Relaxed crystal structures

Cr2VSe4 (P2/m), relaxed in r2SCAN:
{"group": "P2/m", "cell": {"a": 13.161, "b": 3.681, "c": 6.357, "beta": 116.8}, "sites": [["Cr", "1a", 0, 0, 0], ["Cr", "1e", 0.5, 0.5, 0], ["Cr", "2m", 0.2624, 0, 0.2864], ["V", "2n", 0.235, 0.5, 0.7091], ["Se", "2m", 0.1165, 0, 0.4475], ["Se", "2n", 0.3797, 0.5, 0.547], ["Se", "2m", 0.3685, 0, 0.0271], ["Se", "2n", 0.1351, 0.5, 0.9813]]}
